Computed properties of KReCl6 (R-3)

KReCl6 was modelled from CsReCl6 (R-3; itself a constructed crystal) by replacing Cs by K.

We optimised the atoms and lattice with plane-wave r2SCAN in our DFT code, keeping the symmetry. For comparison we relaxed it with PBEsol (our DFT code).

Computing times, on virtual CPUs of a shared AMD EPYC server
Method | k-points | One run
r2SCAN (our DFT code) | 7×7×7 | 79 s on 1 CPU
PBEsol (our DFT code) | 7×7×7 | 67 s on 1 CPU
r2SCAN+SOC (VASP) | 7×7×7 | not given
MS-B86bl (VASP) | 7×7×7 | not given
r2SCAN+D3(BJ)-ATM (our DFT code) | 7×7×7 | 88 s on 1 CPU
One run is the wall time to compute the 8-atom cell from scratch, at fixed geometry with those k-points, plus any analysis of its bands, orbitals and charges, which differs between methods.

r2SCAN tends to overstate a metal's moments. r2SCAN often misses the gap of magnetic compounds like this one. Bulk KReCl6 was computed with parallel spins. At its relaxed geometry under PBEsol, the lower of two antiparallel starts ends about 25 meV per magnetic atom higher, and no other order was tried.

Property | r2SCAN | PBEsol
Formation energy (eV/atom) | −1.202 | −1.025
Spin moment per atom (μB) | 0.25 | 0.25
Volume per atom (Å³) | 26.26 | 25.48
Bulk modulus (GPa) | n/a | 12

It has no band gap in r2SCAN, and the states at the Fermi level are mainly Re d and Cl p. The machine-learned potential PET-OMat-S disagrees on the volume per atom, giving 29.90 Å³. The hybrid HSE06 in our DFT code has no result, as its electronic state failed the program's own checks.

At 0 K, r2SCAN finds no imaginary vibration at the zone centre, though the machine-learned potential PET-OMat-S finds a vibration that is very soft or unstable.

The crystal is trigonal (R-3). Its primitive cell in JSON:
{"lattice_angstrom": [[4.6722, 2.6975, 2.7786], [-4.6722, 2.6975, 2.7786], [0.0, -5.395, 2.7786]], "species": ["Cl", "Cl", "Cl", "Cl", "Cl", "Cl", "K", "Re"], "fractional": [[0.2829, 0.5617, 0.1697], [0.7171, 0.4383, 0.8303], [0.5617, 0.1697, 0.2829], [0.4383, 0.8303, 0.7171], [0.1697, 0.2829, 0.5617], [0.8303, 0.7171, 0.4383], [0.0, 0.0, 0.0], [0.5, 0.5, 0.5]]}